Relaxed point defects in GeZnI4 (Cmcm)

Each is one defect in a periodic cell, named by the atoms that it adds and removes. Nearby atoms may have rearranged, and its site needn't be the most stable one. Unless it was free, the lattice is the bulk crystal's, which may come from another functional.

One I vacancy (Ge8I31Zn8, charge +1), relaxed in r2SCAN:
47
Lattice="-8.3446 0 8.7582 -8.3446 0 -8.7582 -8.3446 -12.0937 0" pbc="T T T"
I -8.335 -2.992 -4.516
Ge -16.67 -12.09 -4.371
I -12.499 -8.963 -4.397
I -16.694 -9.07 -4.34
I -12.491 -2.99 -4.285
Ge -12.277 -5.978 -4.231
I -14.576 -12.032 -2.2
Zn -20.799 -10.24 -2.232
Zn -12.465 -10.245 -2.179
I -18.729 -6.006 -2.156
I -14.648 -6.043 -2.171
I -10.375 -6.002 -2.232
I -6.296 -6.034 -2.211
Zn -16.516 -4.085 -2.152
Zn -8.18 -4.079 -2.243
I -10.459 -0.002 -2.187
I -2.115 -0.001 -2.192
Ge -20.639 -5.981 -0.166
I -16.682 -9.111 -0.065
I -4.146 -3.004 -0.082
I -8.357 -9.087 -0.009
I -20.846 -8.955 -0.021
Ge -12.641 -6.029 0.042
I -12.522 -3.066 -0.049
Ge -16.678 -0.001 -0.01
Ge -8.343 -0.003 0.008
I -12.533 -9.058 0.094
I -16.674 -2.987 0.116
I -8.319 -3.03 0.057
I -22.889 -12.067 2.182
Zn -9.364 -8.441 2.204
Zn -16.746 -7.963 2.195
I -18.702 -6.066 2.187
I -14.641 -6.061 2.191
I -10.397 -6.051 2.191
Zn -4.177 -1.852 2.191
Zn -12.558 -1.832 2.193
I -10.453 -0.034 2.187
I -6.219 -0.03 2.191
I -2.098 -0.017 2.189
I -12.519 -9.064 4.247
Ge -12.63 -6.023 4.328
I -8.319 -3.05 4.302
I -12.53 -3.062 4.441
Ge -8.336 -0.005 4.374
I -16.675 -9.092 4.467
I -14.567 -12.033 6.568

One I vacancy (Ge8I31Zn8, charge -1), relaxed in r2SCAN:
47
Lattice="-8.3446 0 8.7582 -8.3446 0 -8.7582 -8.3446 -12.0937 0" pbc="T T T"
Ge -12.541 -5.957 -8.661
I -14.457 -5.974 -6.555
I -10.463 -0.197 -6.522
I -16.739 -9.12 -4.945
Ge -16.685 -12.002 -4.381
I -12.539 -9.015 -4.436
Ge -12.56 -5.986 -4.418
I -8.342 -2.98 -4.303
I -12.535 -2.99 -4.222
I -14.657 -6.11 -2.351
Zn -16.677 -4.304 -2.274
I -10.457 -11.988 -2.171
I -18.801 -11.938 -2.156
Zn -20.861 -10.126 -2.181
Zn -12.467 -10.128 -2.15
I -14.574 -11.913 -2.147
I -10.351 -5.978 -2.007
I -6.341 -6.004 -2.013
Zn -8.326 -4.173 -2.045
I -12.528 -2.981 -0.063
I -4.173 -2.984 -0.072
Ge -16.686 -12.017 0.032
Ge -8.362 -11.992 -0.03
I -16.653 -9.022 -0.029
I -16.69 -3.235 -0.003
I -21.02 -9.002 0.102
I -12.24 -9.016 0.132
Ge -12.459 -5.933 0.11
I -8.342 -2.893 0.178
Zn -8.539 -9.819 1.232
I -18.824 -12.051 2.219
I -14.546 -12.039 2.214
Zn -16.691 -7.792 2.221
I -18.696 -5.983 2.225
I -14.666 -5.991 2.23
I -10.558 -5.941 2.206
Zn -12.476 -1.865 2.233
Zn -4.292 -1.918 2.236
I -14.565 -0.103 2.209
I -12.523 -9.002 4.297
Ge -12.481 -5.974 4.337
I -8.348 -2.942 4.294
Ge -16.687 -12.051 4.391
I -16.701 -9.035 4.462
I -12.526 -2.974 4.52
I -10.373 -6.095 6.401
I -14.594 -11.932 6.592

One Zn vacancy (Ge8I32Zn7, charge -2), loosely relaxed in r2SCAN:
47
Lattice="-8.3446 0 8.7582 -8.3446 0 -8.7582 -8.3446 -12.0937 0" pbc="T T T"
Ge -12.564 -6.025 -8.681
I -14.459 -6.082 -6.569
Ge -12.56 -6.024 -4.459
I -16.694 -9.2 -4.391
I -12.521 -9.055 -4.448
I -8.346 -3.13 -4.376
Ge -16.69 -11.808 -4.34
I -12.508 -3.035 -4.315
I -14.654 -6.063 -2.356
Zn -16.69 -4.265 -2.27
I -10.477 -12.084 -2.23
Zn -20.855 -10.246 -2.193
Zn -12.51 -10.245 -2.194
I -10.492 -0.002 -2.152
I -14.546 -12.085 -2.149
Zn -8.335 -4.266 -2.139
I -10.392 -6.051 -2.043
I -6.302 -6.062 -2.039
I -16.687 -9.1 -0.059
I -4.16 -3.036 -0.053
Ge -8.344 -11.804 -0.039
I -8.343 -9.21 0.041
I -16.688 -3.106 -0.042
I -12.529 -3.042 -0.049
Ge -8.347 -0.016 -0.006
I -20.86 -9.05 0.055
I -12.515 -9.049 0.054
Ge -12.469 -6.029 0.079
I -8.345 -2.987 0.1
I -22.885 -12.082 2.188
Zn -16.695 -7.892 2.191
I -18.701 -6.067 2.184
I -14.674 -6.074 2.187
I -10.566 -6.082 2.187
Zn -12.603 -1.817 2.191
Zn -4.107 -1.82 2.194
I -10.456 -0.02 2.188
I -6.233 -0.016 2.185
I -2.15 0 2.186
I -8.342 -2.994 4.246
I -12.514 -9.059 4.31
Ge -12.472 -6.025 4.296
I -12.533 -3.035 4.439
Ge -8.344 -0.011 4.375
I -16.695 -9.085 4.451
I -10.386 -6.062 6.396
I -14.556 -12.078 6.527

One Ge vacancy (Ge7I32Zn8, charge -2), relaxed in r2SCAN:
47
Lattice="-8.3446 0 8.7582 -8.3446 0 -8.7582 -8.3446 -12.0937 0" pbc="T T T"
I -10.436 -0.057 -6.553
I -14.614 -6.047 -6.544
I -12.528 -9.035 -4.507
I -8.34 -3.057 -4.479
Ge -8.343 -0.043 -4.53
Ge -12.538 -6.05 -4.391
I -16.689 -9.108 -4.344
I -12.534 -3.063 -4.264
Zn -20.96 -10.309 -2.272
Zn -12.413 -10.309 -2.277
I -18.824 -12.059 -2.166
I -10.441 -12.051 -2.211
I -14.562 -12.048 -2.166
I -14.618 -6.061 -2.22
I -10.394 -6.018 -2.187
I -6.298 -6.026 -2.177
Zn -8.341 -4.198 -2.199
Zn -16.653 -4.159 -2.145
I -16.691 -9.096 -0.052
I -8.347 -9.076 -0.048
I -20.866 -9.04 -0.02
I -12.518 -9.04 -0.025
Ge -12.513 -6.051 0
I -12.515 -3.062 0.014
I -4.168 -3.056 0.009
I -16.688 -3.018 0.044
I -8.344 -2.999 0.046
Ge -8.347 0.001 -0.008
Zn -8.34 -7.938 2.141
Zn -16.693 -7.897 2.195
I -18.735 -6.072 2.175
I -14.637 -6.081 2.178
I -10.407 -6.042 2.213
I -14.595 -0.048 2.201
I -10.472 -0.048 2.157
I -6.209 -0.037 2.158
Zn -12.617 -1.791 2.264
Zn -4.08 -1.787 2.261
I -12.494 -9.036 4.253
I -8.338 -2.993 4.337
Ge -12.487 -6.05 4.382
Ge -16.684 -12.054 4.518
I -16.689 -9.041 4.471
I -12.504 -3.065 4.494
I -14.599 -12.046 6.549
I -10.418 -6.046 6.541
Ge -12.514 -6.048 8.75

One Ge vacancy (Ge7I32Zn8, charge -1, atomic moments summing to 0.7 μB), relaxed in r2SCAN:
47
Lattice="-8.3446 0 8.7582 -8.3446 0 -8.7582 -8.3446 -12.0937 0" pbc="T T T"
I -10.418 -0.061 -6.549
I -12.533 -9.034 -4.507
I -8.344 -3.045 -4.481
Ge -8.343 -0.045 -4.509
I -16.686 -9.105 -4.352
Ge -12.519 -6.051 -4.388
I -12.543 -3.065 -4.257
Zn -20.951 -10.33 -2.295
Zn -12.408 -10.331 -2.295
I -18.834 -12.062 -2.157
I -14.546 -12.047 -2.159
I -18.753 -6.059 -2.203
I -14.626 -6.071 -2.201
I -10.396 -6.021 -2.186
I -6.299 -6.026 -2.178
Zn -16.669 -4.206 -2.167
Zn -8.343 -4.194 -2.211
I -16.69 -9.099 -0.047
I -8.346 -9.105 -0.032
I -20.95 -9.044 -0.027
I -12.422 -9.046 -0.025
Ge -12.516 -6.051 -0.002
I -12.609 -3.059 0.014
I -16.686 -2.99 0.028
I -8.346 -3 0.041
I -4.081 -3.05 0.014
Ge -8.346 -0.003 -0.004
I -6.195 -0.035 2.15
Zn -16.691 -7.902 2.204
Zn -8.345 -7.888 2.163
I -18.733 -6.071 2.17
I -14.639 -6.077 2.176
I -10.404 -6.029 2.194
I -6.275 -6.034 2.197
I -14.615 -0.053 2.199
I -10.485 -0.052 2.152
Zn -12.62 -1.776 2.283
Zn -4.081 -1.769 2.286
I -12.487 -9.036 4.248
I -8.342 -2.99 4.346
Ge -12.51 -6.049 4.378
Ge -16.684 -12.051 4.498
I -16.685 -9.051 4.472
I -12.499 -3.065 4.5
I -18.757 -12.048 6.548
I -14.615 -12.036 6.541
Ge -12.514 -6.046 8.752

One interstitial I atom (Ge8I33Zn8, charge +1), loosely relaxed in r2SCAN:
49
Lattice="-8.3446 0 8.7582 -8.3446 0 -8.7582 -8.3446 -12.0937 0" pbc="T T T"
I -10.418 -5.935 -6.556
I -10.465 -0.191 -6.581
I -12.488 -9.07 -4.462
Ge -12.498 -6.011 -4.362
I -8.344 -2.908 -4.431
I -12.487 -3.079 -4.265
Ge -8.347 -0.016 -4.346
I -16.697 -8.959 -4.078
I -18.783 -12.067 -2.176
I -14.601 -12.058 -2.172
Zn -20.909 -10.289 -2.224
Zn -12.474 -10.288 -2.223
I -10.434 -5.85 -2.2
I -6.264 -5.847 -2.188
Zn -16.684 -4.29 -2.168
Zn -8.353 -4.054 -2.158
I -14.502 -0.22 -2.216
I -18.759 -6.056 -2.143
I -14.622 -6.062 -2.143
I -8.346 -9.041 -1.725
Ge -12.525 -6.025 -0.06
I -12.5 -3.083 -0.065
I -4.184 -3.084 -0.068
Ge -16.684 -0.286 -0.113
I -20.967 -9.067 0.022
I -16.671 -9.059 -0.025
I -12.39 -9.064 0.017
Ge -16.686 -12.075 0.052
I -16.688 -3.041 0.072
I -8.343 -2.937 0.109
I -8.326 -9.294 1.058
Zn -16.691 -7.605 2.048
I -14.611 -5.941 2.204
I -6.239 -5.851 2.239
I -10.455 -5.841 2.237
Zn -12.514 -1.927 2.217
Zn -4.18 -1.925 2.214
I -14.563 -0.189 2.169
I -10.46 -0.111 2.229
I -6.223 -0.104 2.226
Zn -8.358 -7.297 2.764
I -16.702 -9.259 4.041
I -12.569 -9.07 4.294
I -8.343 -3.089 4.333
Ge -12.55 -6.012 4.406
Ge -8.349 -0.259 4.396
I -12.55 -3.078 4.498
I -10.533 -0.215 6.543
Ge -12.506 -6.028 8.703

One interstitial I atom (Ge8I33Zn8, charge -1), loosely relaxed in r2SCAN:
49
Lattice="-8.3446 0 8.7582 -8.3446 0 -8.7582 -8.3446 -12.0937 0" pbc="T T T"
Ge -16.286 -11.834 -8.47
I -18.726 -12.069 -6.574
I -14.47 -10.55 -6.568
Zn -15.919 -8.333 -6.565
I -14.593 -6.059 -6.563
I -10.397 -5.964 -6.567
Ge -16.3 -11.861 -4.67
I -16.935 -8.947 -4.262
Ge -12.508 -5.871 -4.278
I -12.641 -2.886 -4.311
I -12.354 -8.809 -4.246
I -8.691 -3.006 -4.02
Zn -16.772 -4.253 -2.509
I -14.534 -11.976 -2.264
Zn -20.772 -10.209 -2.324
I -14.693 -5.977 -2.319
I -18.767 -11.963 -2.23
I -10.421 -11.944 -2.161
I -22.886 -11.969 -2.139
Zn -12.433 -10.202 -2.094
I -10.456 -6.086 -2.053
I -6.344 -5.972 -2.064
Zn -8.428 -4.251 -1.887
I -17.029 -2.982 -0.389
I -20.719 -8.813 -0.171
I -12.265 -3.079 -0.188
I -8.619 -8.943 -0.095
Ge -4.167 -5.869 -0.097
I -4.289 -2.897 -0.058
Ge -16.738 -12.024 -0.044
I -16.705 -9.028 -0.039
Ge -12.526 -6.006 0.097
I -12.649 -9.032 0.153
I -8.309 -2.914 0.268
I -18.897 -12.048 2.184
I -14.589 -12.003 2.19
Zn -16.727 -7.776 2.195
I -10.594 -6.044 2.185
I -14.747 -5.903 2.182
Zn -12.271 -2.079 2.194
I -14.932 -1.824 2.188
Zn -4.172 -1.693 2.191
I -8.301 -2.927 4.085
I -12.623 -9.037 4.188
Ge -12.527 -6.003 4.271
Ge -16.737 -12.03 4.41
I -16.684 -9.029 4.429
I -12.257 -3.076 4.574
I -10.467 -6.078 6.429

One interstitial I atom (Ge8I33Zn8, charge +2, atomic moments summing to 0.7 μB), loosely relaxed in r2SCAN:
49
Lattice="-8.3446 0 8.7582 -8.3446 0 -8.7582 -8.3446 -12.0937 0" pbc="T T T"
I -10.429 -5.905 -6.536
I -10.467 -0.165 -6.543
I -12.476 -9.063 -4.44
I -8.341 -2.926 -4.424
Ge -12.529 -6.031 -4.317
Ge -8.352 -0.026 -4.324
I -16.72 -9.031 -4.163
I -12.524 -3.066 -4.221
Zn -20.832 -10.235 -2.186
Zn -12.538 -10.234 -2.183
I -10.432 -5.831 -2.16
I -14.551 -0.128 -2.162
I -18.804 -12.077 -2.143
I -14.58 -12.07 -2.142
I -8.342 -8.997 -2.097
I -18.751 -6.074 -2.141
I -14.632 -6.08 -2.143
I -6.25 -5.834 -2.148
Zn -16.685 -4.302 -2.15
Zn -8.334 -4.045 -2.147
I -16.681 -9.042 -0.081
I -12.518 -3.054 -0.057
I -4.17 -3.053 -0.058
Ge -12.525 -6.007 -0.018
I -20.932 -9.038 0.062
I -12.407 -9.035 0.06
I -16.689 -3.092 0.113
I -8.342 -2.924 0.126
Ge -16.693 -0.321 0.073
Ge -8.341 -0.02 0.057
I -8.315 -9.332 0.748
Zn -16.682 -7.47 1.894
I -14.592 -5.911 2.228
I -10.423 -5.884 2.243
Zn -12.511 -1.968 2.247
Zn -4.201 -1.962 2.242
I -14.569 -0.164 2.212
I -6.258 -5.899 2.254
I -10.466 -0.142 2.261
I -6.224 -0.119 2.26
Zn -8.35 -7.449 2.624
I -16.735 -9.321 3.801
I -12.617 -9.062 4.319
I -8.337 -3.083 4.345
Ge -12.508 -6.032 4.449
Ge -8.347 -0.308 4.425
I -12.516 -3.069 4.542
I -10.49 -0.129 6.588
Ge -12.488 -6.008 8.747

One interstitial Zn atom (Ge8I32Zn9, charge +2), relaxed in r2SCAN:
49
Lattice="-8.3446 0 8.7582 -8.3446 0 -8.7582 -8.3446 -12.0937 0" pbc="T T T"
I -12.519 -9.075 -4.485
I -8.339 -2.943 -4.455
Ge -12.48 -6.065 -4.368
Ge -16.706 -12.043 -4.323
I -12.535 -3.053 -4.279
I -16.692 -9.05 -4.23
Zn -20.539 -10.292 -2.392
I -10.387 -0.112 -2.252
I -14.597 -12.079 -2.221
Zn -12.636 -10.166 -2.201
I -14.649 -6.041 -2.162
I -10.373 -6.027 -2.189
I -6.294 -6.007 -2.188
Zn -16.691 -4.261 -2.241
Zn -8.361 -4.157 -2.204
I -2.203 -0.053 -2.226
I -22.8 -11.94 -2.089
I -16.664 -9.102 -0.056
I -12.523 -3.048 -0.107
I -4.224 -3.038 -0.104
I -20.664 -9.133 -0.019
Ge -12.531 -6.033 -0.028
Ge -4.206 -5.826 -0.016
Ge -0.427 -0.387 -0.016
Ge -8.232 -0.013 0.016
I -8.359 -9.055 0.066
I -12.476 -9.034 0.05
I -16.785 -3.105 0.088
I -8.344 -2.977 0.069
Zn -22.882 -10.462 0.17
I -14.527 -0.113 2.148
I -2.195 -0.114 2.131
I -14.577 -12.09 2.188
Zn -16.684 -7.894 2.2
I -18.764 -6.063 2.208
I -14.643 -6.06 2.185
I -10.401 -5.983 2.188
I -6.282 -6.029 2.217
Zn -12.19 -2.015 2.166
Zn -4.335 -1.94 2.218
I -10.407 -0.002 2.239
Zn -8.374 -7.731 2.348
I -12.49 -9.039 4.209
I -8.343 -3.002 4.312
Ge -16.756 -12.088 4.35
Ge -12.54 -6.024 4.36
I -12.544 -3.04 4.443
I -16.69 -9.109 4.455
I -10.438 -6.026 6.581

One interstitial Ge atom (Ge9I32Zn8, charge +4), relaxed in r2SCAN:
49
Lattice="-8.3446 0 8.7582 -8.3446 0 -8.7582 -8.3446 -12.0937 0" pbc="T T T"
Ge -8.378 -0.027 -8.683
Ge -12.516 -7.723 -6.663
I -14.544 -6.125 -6.609
I -12.512 -9.104 -4.572
I -8.382 -3.021 -4.539
Ge -8.365 -0.021 -4.484
I -16.727 -9.134 -4.329
I -12.517 -2.887 -4.183
Ge -12.515 -5.641 -4.017
Zn -20.864 -10.944 -2.623
I -6.302 -5.863 -2.267
I -14.642 -5.958 -2.156
I -10.394 -5.959 -2.156
Zn -16.651 -3.99 -2.209
Zn -8.375 -3.999 -2.202
I -6.268 -0.016 -2.219
I -14.654 -0.199 -2.145
I -10.385 -0.21 -2.144
Zn -12.528 -10.816 -1.464
I -20.865 -8.866 -0.163
I -4.168 -2.737 -0.192
I -16.687 -9.13 -0.064
I -8.35 -9.128 -0.053
I -12.516 -3.068 -0.054
Ge -12.52 -5.898 0.058
I -16.722 -3.016 0.128
I -8.314 -3.019 0.133
Ge -8.322 -0.031 0.07
I -12.521 -9.035 0.258
I -18.83 -6.13 2.142
I -22.901 -12.06 2.156
I -18.819 -12.068 2.154
I -14.537 -12.074 2.23
I -10.493 -12.074 2.237
Zn -15.834 -8.371 2.179
Zn -9.238 -8.386 2.184
I -14.653 -6.019 2.178
I -10.386 -6.019 2.182
Zn -12.526 -1.785 2.159
Zn -4.173 -1.829 2.221
I -8.299 -3.019 4.212
Ge -12.518 -5.795 4.328
Ge -8.323 -0.022 4.269
I -16.641 -9.132 4.436
I -12.518 -2.997 4.431
I -12.513 -9.034 4.548
I -10.392 -5.855 6.486
I -10.434 -0.014 6.544
Ge -12.519 -5.484 8.338

One interstitial Ge atom (Ge9I32Zn8, charge +2), loosely relaxed in r2SCAN:
49
Lattice="-8.3446 0 8.7582 -8.3446 0 -8.7582 -8.3446 -12.0937 0" pbc="T T T"
I -6.356 -0.011 -6.602
Ge -16.774 -11.912 -4.473
I -12.539 -8.992 -4.524
I -8.499 -3.037 -4.456
Ge -12.573 -5.994 -4.4
I -16.696 -9.072 -4.324
I -12.567 -3.002 -4.305
I -14.565 -12.01 -2.275
Zn -12.476 -10.196 -2.284
Zn -16.649 -4.294 -2.291
I -18.842 -12.03 -2.195
I -10.495 -12.037 -2.248
Zn -20.827 -10.188 -2.162
I -10.398 -6.058 -2.232
I -18.747 -6.039 -2.191
I -14.62 -6.047 -2.204
Zn -8.317 -4.294 -2.178
Ge -16.577 -12.007 -0.132
I -8.356 -9.071 -0.09
I -16.67 -9.047 -0.101
I -4.198 -3.016 -0.086
Ge -8.419 -11.917 0.037
I -12.513 -9.02 0.021
Ge -12.417 -6.203 -0.035
Ge -4.225 -6.001 -0.016
I -16.822 -3.03 -0.008
I -12.543 -2.952 0.035
I -8.395 -2.941 -0.01
I -20.885 -8.988 0.08
I -18.769 -5.991 2.15
I -10.509 -12.055 2.17
I -14.546 -12.041 2.159
I -18.702 -11.911 2.159
Zn -17.237 -8.108 2.167
Zn -8.263 -7.884 2.172
I -14.564 -6.143 2.167
I -10.38 -6.088 2.157
I -6.319 -5.996 2.162
Ge -14.729 -3.132 2.163
Zn -11.433 -2.093 2.168
Zn -4.283 -1.851 2.18
I -12.509 -9.012 4.293
I -12.556 -2.942 4.301
I -8.394 -2.946 4.299
Ge -16.584 -12 4.438
I -16.671 -9.037 4.436
Ge -12.422 -6.187 4.377
I -14.62 -6.031 6.533
I -14.569 -11.996 6.595

One interstitial Ge atom (Ge9I32Zn8, charge +3, atomic moments summing to 0.7 μB), loosely relaxed in r2SCAN:
49
Lattice="-8.3446 0 8.7582 -8.3446 0 -8.7582 -8.3446 -12.0937 0" pbc="T T T"
Ge -8.348 -0.025 -8.716
Ge -12.522 -8.248 -6.569
I -14.471 -6.332 -6.567
I -8.378 -3.002 -4.541
Ge -8.35 -0.02 -4.425
I -16.7 -9.092 -4.297
I -12.519 -2.857 -4.236
Ge -12.519 -5.614 -4.143
I -12.514 -8.847 -3.835
Zn -20.861 -10.637 -2.559
I -14.669 -5.89 -2.163
I -10.374 -5.885 -2.167
I -6.323 -5.873 -2.231
Zn -16.671 -3.999 -2.203
Zn -8.356 -3.999 -2.201
I -14.616 -0.089 -2.208
I -10.431 -0.105 -2.199
I -6.275 -0.108 -2.184
Zn -12.516 -10.666 -1.847
I -20.863 -8.84 -0.558
Ge -4.173 -5.623 -0.246
I -16.682 -9.102 -0.064
I -8.353 -9.099 -0.057
I -4.175 -2.867 -0.087
Ge -12.519 -5.914 0.005
I -12.518 -3.059 -0.04
Ge -8.344 -0.027 0.04
I -12.522 -9.073 0.14
I -16.714 -2.995 0.133
I -8.33 -2.995 0.135
I -14.585 -12.058 2.19
I -10.443 -12.071 2.188
I -22.853 -12.016 2.181
I -18.862 -12.016 2.178
Zn -15.875 -8.334 2.196
Zn -9.168 -8.341 2.201
I -18.915 -6.334 2.188
I -14.638 -6.017 2.186
I -10.395 -6.018 2.183
Zn -12.511 -1.793 2.192
Zn -4.177 -1.75 2.215
I -12.512 -9.065 4.196
I -8.313 -3.004 4.216
Ge -8.34 -0.017 4.33
Ge -12.518 -5.904 4.374
I -12.523 -3.045 4.431
I -16.675 -9.085 4.464
I -10.38 -5.865 6.523
I -10.422 -0.118 6.57

I in place of one Zn atom (Ge8I33Zn7, charge +1), loosely relaxed in r2SCAN:
48
Lattice="-8.3446 0 8.7582 -8.3446 0 -8.7582 -8.3446 -12.0937 0" pbc="T T T"
I -14.421 -5.958 -6.594
I -10.483 -0.195 -6.529
I -12.384 -8.998 -4.522
Ge -12.532 -5.953 -4.476
I -8.401 -3.323 -4.425
Ge -8.48 -0.53 -4.442
I -12.581 -2.962 -4.26
I -16.274 -9.612 -4.224
I -14.704 -6.102 -2.399
Zn -16.729 -4.322 -2.398
I -14.702 -11.698 -2.278
Zn -12.229 -10.056 -2.233
I -2.205 -0.036 -2.237
Zn -20.499 -10.015 -2.142
I -10.571 -0.049 -2.127
I -10.401 -6.078 -2.016
I -6.336 -6.1 -2.046
Zn -8.376 -4.335 -2.04
I -12.64 -2.966 -0.17
I -16.661 -9.048 -0.058
I -4.225 -2.945 -0.107
Ge -16.768 -12.012 0.02
I -7.93 -9.529 -0.003
Ge -12.622 -5.938 -0.035
I -16.738 -3.266 -0.025
I -20.691 -8.967 0.143
I -12.383 -9.01 0.071
Ge -4.18 -5.948 0.07
I -8.35 -2.902 0.062
Ge -16.821 -0.48 0.085
I -10.766 -5.518 2.131
I -14.602 -12.001 2.195
Zn -16.776 -7.841 2.183
I -14.694 -6.09 2.177
I -18.73 -5.99 2.161
Zn -12.484 -2.032 2.195
Zn -4.495 -1.92 2.197
I -14.711 -0.38 2.201
I -10.535 -0.03 2.21
I -9.132 -8.382 2.307
I -12.435 -9.02 4.31
I -8.348 -2.908 4.251
Ge -16.821 -12.007 4.356
I -16.7 -9.032 4.432
Ge -12.625 -5.922 4.37
I -12.63 -2.984 4.558
I -10.385 -6.086 6.334
I -14.763 -11.539 6.763

I in place of one Zn atom (Ge8I33Zn7, charge -1), loosely relaxed in r2SCAN:
48
Lattice="-8.3446 0 8.7582 -8.3446 0 -8.7582 -8.3446 -12.0937 0" pbc="T T T"
I -14.412 -5.913 -6.569
I -10.473 -0.128 -6.55
I -12.574 -9.062 -4.449
Ge -12.553 -5.965 -4.448
I -12.508 -3.031 -4.275
I -8.345 -2.979 -4.303
Ge -16.692 -12.04 -4.159
I -16.691 -9.179 -3.725
I -14.665 -5.967 -2.327
Zn -16.688 -4.189 -2.342
I -14.55 -0.034 -2.255
Zn -20.85 -10.223 -2.192
Zn -12.514 -10.221 -2.188
I -10.395 -5.95 -2.069
I -6.3 -5.953 -2.064
Zn -8.344 -4.197 -2.064
I -10.493 -0.052 -2.109
I -6.199 -0.043 -2.11
I -8.347 -9.129 -0.705
I -12.531 -3.028 -0.067
I -4.157 -3.029 -0.059
I -16.688 -2.927 -0.119
I -16.692 -9.096 0.009
I -20.919 -9.056 0.062
I -12.456 -9.057 0.069
Ge -12.481 -5.965 0.08
Ge -4.205 -5.965 0.078
Ge -8.346 -0.019 0.094
I -8.346 -2.97 0.185
I -14.564 -12.086 2.188
I -8.348 -8.988 2.16
Zn -16.701 -7.771 2.18
I -14.699 -5.96 2.19
I -18.677 -5.949 2.189
I -10.614 -5.903 2.187
Zn -12.627 -1.871 2.205
Zn -4.086 -1.867 2.212
I -14.564 -0.116 2.21
I -10.469 -0.002 2.19
I -8.346 -2.976 4.159
I -12.449 -9.062 4.309
Ge -12.479 -5.961 4.305
Ge -8.345 -0.022 4.269
I -16.686 -9.094 4.351
I -12.53 -3.025 4.483
I -10.383 -5.959 6.431
I -10.491 -0.043 6.501
Ge -16.692 -11.989 8.519

I in place of one Zn atom (Ge8I33Zn7, charge +2, atomic moments summing to 0.7 μB), loosely relaxed in r2SCAN:
48
Lattice="-8.3446 0 8.7582 -8.3446 0 -8.7582 -8.3446 -12.0937 0" pbc="T T T"
I -14.445 -5.907 -6.489
I -10.375 -5.949 -6.458
I -10.385 -0.596 -6.522
I -16.653 -9.123 -4.593
I -12.55 -9.034 -4.503
Ge -12.56 -6.009 -4.4
Ge -8.423 -0.302 -4.369
I -8.341 -3.102 -4.322
I -12.562 -3.083 -4.23
Zn -20.9 -10.495 -2.43
Zn -16.664 -4.276 -2.432
Zn -12.384 -10.255 -2.276
I -14.688 -6.087 -2.271
I -10.44 -12.078 -2.206
I -14.607 -11.907 -2.162
I -10.493 -0.088 -2.176
I -6.295 -5.958 -2.054
Zn -8.32 -4.196 -1.989
I -10.341 -5.993 -1.945
I -21.086 -9.191 -0.144
I -16.701 -3.113 -0.076
I -12.59 -2.956 -0.104
I -4.223 -3.021 -0.08
Ge -16.671 -12.009 0.005
I -16.91 -9.01 -0.023
I -12.427 -9.007 0.005
Ge -4.265 -5.801 0.14
Ge -12.424 -5.747 0.112
Ge -16.626 -0.359 0.052
I -8.326 -2.868 0.175
I -7.286 -9.142 0.352
I -9.848 -9.037 1.848
I -18.877 -12.07 2.177
I -14.547 -12.007 2.181
Zn -16.733 -7.845 2.246
I -14.689 -6.02 2.158
I -10.593 -5.46 2.207
Zn -12.425 -1.88 2.248
I -14.619 -0.238 2.23
Zn -4.573 -1.999 2.257
I -8.377 -2.912 4.189
I -12.559 -9.036 4.254
Ge -16.758 -12.005 4.357
Ge -12.472 -5.794 4.355
I -16.704 -9.045 4.499
I -12.566 -2.958 4.574
I -10.382 -5.996 6.393
I -6.269 -0.14 6.479

I in place of one Ge atom (Ge7I33Zn8, charge +1), loosely relaxed in r2SCAN:
48
Lattice="-8.3446 0 8.7582 -8.3446 0 -8.7582 -8.3446 -12.0937 0" pbc="T T T"
I -14.636 -6.164 -6.575
I -19.204 -12.065 -6.031
I -8.463 -3.021 -4.457
I -12.482 -9.25 -4.402
Ge -12.515 -6.19 -4.376
I -16.71 -9.119 -4.291
Ge -8.636 -0.073 -4.284
I -12.567 -3.322 -4.204
Zn -20.835 -10.119 -2.394
Zn -16.626 -4.203 -2.259
I -10.38 -6.128 -2.171
I -6.275 -5.95 -2.225
Zn -8.432 -4.19 -2.19
I -10.403 -12.057 -2.128
I -18.768 -12.041 -2.083
Zn -12.771 -10.232 -2.084
I -14.687 -6.091 -2.131
I -6.219 -0.06 -2.12
I -16.652 -9.092 -0.059
I -8.301 -9.114 -0.081
I -20.866 -9.044 -0.088
I -12.572 -3.062 -0.131
Ge -12.519 -6.05 0
Ge -8.348 -0.005 0.001
I -12.47 -9.037 0.125
I -4.168 -3.052 0.083
I -16.74 -2.981 0.082
I -8.388 -3.011 0.06
I -18.82 -12.042 2.121
I -10.357 -6.005 2.134
Zn -12.276 -1.863 2.077
I -6.264 -0.056 2.081
I -14.637 -0.035 2.13
Zn -16.608 -7.906 2.188
I -18.767 -6.149 2.221
I -14.659 -5.965 2.171
Zn -8.412 -7.889 2.259
Zn -4.196 -1.98 2.392
I -12.468 -8.778 4.202
Ge -16.399 -12.024 4.282
I -8.327 -2.977 4.289
Ge -12.524 -5.907 4.378
I -12.555 -2.843 4.398
I -16.572 -9.079 4.452
I -5.834 -0.028 6.029
I -10.398 -5.935 6.576
I -16.687 -12.091 8.755
Ge -12.518 -6.049 8.756
